Relaxed structures: Fm-3m Ac(100) on Pnma TiSi(110)

7 cells of Ac(100) on 3 of TiSi(110), with [01-3] along [1-11]; the film is strained by +4.5% and −4.8% in the plane and −0.1% along its normal. The learned potential PET-MAD placed the film on the substrate, for up to three pairs of terminations. DFT then relaxed up to 6 Å on each side of the interface, with the rest of the substrate held and the rest of the film rigid, and the same atoms of each slab alone.

The interface (Ac35Si48Ti48), relaxed in r2SCAN+rVV10:
131
Lattice="4.9881 7.4433 0 -9.9762 7.4433 0 0 0 38.4" pbc="T T F"
Ti -3.042 5.649 7.034
Ti 1.946 5.649 7.034
Ti -3.042 13.092 7.034
Si -5.536 4.837 7.105
Si -0.548 4.837 7.105
Si -5.536 12.28 7.105
Si -8.194 8.117 7.33
Si -3.206 8.117 7.33
Si 1.782 8.117 7.33
Ti -5.611 7.326 7.984
Ti -0.623 7.326 7.984
Ti 4.365 7.326 7.984
Ti 0.637 2.788 8.411
Ti -4.351 10.232 8.411
Ti 0.637 10.232 8.411
Si -1.806 2.088 8.58
Si -6.794 9.532 8.58
Si -1.806 9.532 8.58
Si -4.306 5.229 9.094
Si 0.682 5.229 9.094
Si -4.306 12.672 9.094
Ti -1.872 4.489 9.467
Ti -6.86 11.932 9.467
Ti -1.872 11.932 9.467
Ti -8.126 7.371 9.912
Ti -3.138 7.371 9.912
Ti 1.85 7.371 9.912
Si -5.734 6.614 10.375
Si -0.746 6.614 10.375
Si 4.242 6.614 10.375
Si -8.173 9.805 10.609
Si -3.185 9.805 10.609
Si 1.804 9.805 10.609
Ti -0.634 1.622 11.013
Ti -5.622 9.065 11.013
Ti -0.634 9.065 11.013
Ti -4.353 4.475 11.52
Ti 0.636 4.475 11.52
Ti -4.353 11.918 11.52
Si -1.774 3.738 11.916
Si -6.762 11.181 11.916
Si -1.774 11.181 11.916
Si -9.254 6.939 12.186
Si -4.266 6.939 12.186
Si 0.722 6.939 12.186
Ti -6.843 6.191 12.604
Ti -1.855 6.191 12.604
Ti 3.133 6.191 12.604
Ti -8.121 9.07 13.074
Ti -3.133 9.07 13.074
Ti 1.855 9.07 13.074
Si -0.721 0.871 13.483
Si -5.713 8.312 13.492
Si -0.719 8.317 13.476
Si -3.212 4.095 13.795
Si 1.771 4.095 13.796
Si -3.215 11.538 13.791
Ti -0.642 3.346 14.178
Ti -5.632 10.794 14.17
Ti -0.643 10.794 14.177
Ti -4.348 6.223 14.676
Ti 0.638 6.229 14.686
Ti -4.352 13.663 14.685
Si -6.779 5.475 15.079
Si -1.764 5.457 15.098
Si 3.193 5.477 15.082
Si 0.739 1.272 15.293
Si -4.256 8.71 15.309
Si 0.726 8.715 15.298
Ti -6.834 7.914 15.827
Ti -1.845 7.925 15.765
Ti 3.132 7.933 15.783
Ti -3.13 3.37 16.285
Ti 1.869 3.379 16.297
Ti -3.119 10.825 16.278
Si -0.688 2.626 16.63
Si -5.673 10.084 16.613
Si -0.698 10.066 16.635
Si -3.156 5.827 17.018
Si 1.823 5.807 17.091
Si -3.122 13.24 17.102
Ti -5.568 5.083 17.242
Ti -5.567 12.567 17.255
Ti -0.613 5.048 17.368
Ti -9.303 7.976 17.627
Ti -4.31 8.021 17.696
Ti 0.681 8.028 17.671
Si -1.658 7.165 18.305
Si 3.274 7.222 18.352
Si -6.633 7.104 18.482
Si -4.474 10.525 18.624
Ti -2.002 2.218 18.726
Si 0.562 2.941 18.668
Ti -6.985 9.536 18.664
Ti -2.024 9.514 18.711
Si 0.485 10.464 18.692
Ac -3.384 5.526 20.207
Ac 2.688 4.798 20.281
Ac -2.212 11.935 20.381
Ac -9.239 7.622 20.689
Ac 0.418 8.066 20.773
Ac -5.014 8.64 21.001
Ac -0.91 3.307 21.433
Ac -2.369 8.905 23.55
Ac 3.236 7.67 23.647
Ac -7.992 9.988 23.564
Ac -4.04 3.494 23.699
Ac -6.186 6.6 23.749
Ac -4.573 12.035 23.742
Ac -0.279 5.733 23.894
Ac -1.031 2.986 26.48
Ac 2.532 5.113 26.48
Ac -3.169 6.176 26.48
Ac -8.87 7.24 26.48
Ac 0.394 8.303 26.48
Ac -5.307 9.366 26.48
Ac -1.744 11.493 26.48
Ac -3.888 3.527 29.165
Ac -0.325 5.654 29.165
Ac -6.025 6.717 29.165
Ac 3.238 7.781 29.165
Ac -2.462 8.844 29.165
Ac -8.163 9.907 29.165
Ac -4.6 12.034 29.165
Ac -1.047 3.005 31.781
Ac 2.516 5.132 31.781
Ac -3.184 6.195 31.781
Ac -8.885 7.259 31.781
Ac 0.378 8.322 31.781
Ac -5.322 9.385 31.781
Ac -1.759 11.512 31.781

The strained slab of Fm-3m Ac(100) alone (Ac35), relaxed in r2SCAN+rVV10:
35
Lattice="4.9881 7.4433 0 -9.9762 7.4433 0 0 0 24" pbc="T T F"
Ac -1.141 2.877 6.489
Ac 2.422 5.004 6.489
Ac -3.278 6.067 6.489
Ac -8.979 7.131 6.489
Ac 0.285 8.194 6.489
Ac -5.416 9.257 6.489
Ac -1.853 11.384 6.489
Ac -3.99 3.409 9.207
Ac -0.428 5.535 9.207
Ac -6.128 6.599 9.207
Ac 3.135 7.662 9.207
Ac -2.565 8.725 9.207
Ac -8.266 9.789 9.207
Ac -4.703 11.915 9.207
Ac -1.139 2.878 11.984
Ac 2.424 5.004 11.984
Ac -3.277 6.068 11.984
Ac -8.977 7.131 11.984
Ac 0.286 8.194 11.984
Ac -5.414 9.258 11.984
Ac -1.851 11.384 11.984
Ac -3.995 3.418 14.669
Ac -0.432 5.545 14.669
Ac -6.133 6.608 14.669
Ac 3.131 7.672 14.669
Ac -2.57 8.735 14.669
Ac -8.271 9.799 14.669
Ac -4.707 11.925 14.669
Ac -1.154 2.897 17.286
Ac 2.409 5.023 17.286
Ac -3.292 6.087 17.286
Ac -8.993 7.15 17.286
Ac 0.271 8.213 17.286
Ac -5.43 9.277 17.286
Ac -1.867 11.403 17.286

The interface (Ac35Si48Ti48), relaxed in r2SCAN+rVV10:
131
Lattice="4.9881 7.4433 0 -9.9762 7.4433 0 0 0 38.4" pbc="T T F"
Si -8.141 8.054 6.799
Si -3.152 8.054 6.799
Si 1.836 8.054 6.799
Ti -5.627 7.457 7.417
Ti -0.639 7.457 7.417
Ti 4.349 7.457 7.417
Ti 0.602 2.746 7.917
Ti -4.386 10.189 7.917
Ti 0.602 10.189 7.917
Si -1.855 2.145 8
Si -6.843 9.588 8
Si -1.855 9.588 8
Si -4.355 5.261 8.27
Si 0.633 5.261 8.27
Si -4.355 12.705 8.27
Ti -1.896 4.509 8.929
Ti -6.884 11.953 8.929
Ti -1.896 11.953 8.929
Ti -8.123 7.362 9.328
Ti -3.135 7.362 9.328
Ti 1.853 7.362 9.328
Si -5.708 6.593 9.747
Si -0.72 6.593 9.747
Si 4.268 6.593 9.747
Si -3.172 2.371 10.051
Si -8.161 9.814 10.051
Si -3.172 9.814 10.051
Ti -0.628 1.622 10.425
Ti -5.616 9.065 10.425
Ti -0.628 9.065 10.425
Ti -4.343 4.509 10.866
Ti 0.645 4.509 10.866
Ti -4.343 11.952 10.866
Si -1.756 3.751 11.333
Si -6.744 11.195 11.333
Si -1.756 11.195 11.333
Si -9.251 6.955 11.599
Si -4.263 6.955 11.599
Si 0.725 6.955 11.599
Ti -6.847 6.202 12.02
Ti -1.859 6.202 12.02
Ti 3.129 6.202 12.02
Ti -8.121 9.07 12.471
Ti -3.133 9.07 12.471
Ti 1.855 9.07 12.471
Si -0.722 0.879 12.889
Si -5.71 8.322 12.889
Si -0.722 8.322 12.889
Si -3.216 4.101 13.168
Si 1.772 4.101 13.168
Si -3.216 11.544 13.168
Ti -0.639 3.353 13.585
Ti -5.627 10.796 13.585
Ti -0.639 10.796 13.585
Ti 0.638 6.231 14.043
Ti -4.344 13.679 14.046
Ti -4.338 6.232 14.063
Si -6.74 5.467 14.492
Si -1.76 5.468 14.51
Si 3.227 5.467 14.482
Si 0.726 1.271 14.725
Si 0.737 8.72 14.709
Si -4.262 8.699 14.757
Ti -6.842 7.948 15.184
Ti 3.141 7.949 15.184
Ti -1.834 7.953 15.205
Ti -3.117 3.398 15.672
Ti 1.856 3.384 15.685
Ti -3.124 10.827 15.676
Si -0.69 2.639 16.045
Si -0.666 10.11 16.006
Si -5.677 10.073 16.059
Si -3.205 5.881 16.346
Si 1.756 5.883 16.281
Si -3.221 13.317 16.295
Ti -5.63 5.11 16.838
Ti -0.625 5.095 16.838
Ti -5.62 12.554 16.792
Ti -9.388 7.953 17.107
Ti 0.618 7.999 17.083
Ti -4.371 7.953 17.203
Si -6.853 7.214 17.735
Si -1.804 7.212 17.834
Si 3.1 7.204 17.75
Si 0.64 2.818 18.106
Ti -1.889 9.751 18.075
Si -4.336 10.302 18.129
Si 0.654 10.378 18.056
Ti -1.932 2.266 18.187
Ti -6.875 9.705 18.24
Ti 1.893 4.955 18.548
Ti -3.157 12.475 18.605
Ti -3.16 5.118 18.7
Si -5.705 11.861 19.347
Si -0.729 4.26 19.44
Si -0.833 11.678 19.433
Ac 0.452 7.039 20.296
Ac 4.622 7.458 20.434
Ac -2.9 8.455 20.552
Ac -6.079 6.991 20.741
Ac -3.332 3.329 21.178
Ac 1.926 3.321 21.275
Ac -3.552 11.725 21.647
Ac -2.584 6.328 23.822
Ac 3.204 5.515 23.952
Ac -0.628 2.923 24.095
Ac -8.318 7.395 24.071
Ac 0.817 8.361 24.107
Ac -4.925 9.364 24.09
Ac -1.002 11.69 24.14
Ac -3.341 3.638 26.844
Ac 0.222 5.765 26.844
Ac -5.479 6.828 26.844
Ac 3.785 7.891 26.844
Ac -1.916 8.954 26.844
Ac -7.617 10.018 26.844
Ac -4.053 12.144 26.844
Ac -0.496 3.115 29.529
Ac 3.067 5.242 29.529
Ac -2.634 6.305 29.529
Ac -8.335 7.369 29.529
Ac 0.929 8.432 29.529
Ac -4.772 9.495 29.529
Ac -1.209 11.622 29.529
Ac -3.356 3.657 32.146
Ac 0.207 5.783 32.146
Ac -5.494 6.847 32.146
Ac 3.769 7.91 32.146
Ac -1.931 8.973 32.146
Ac -7.632 10.037 32.146
Ac -4.069 12.163 32.146
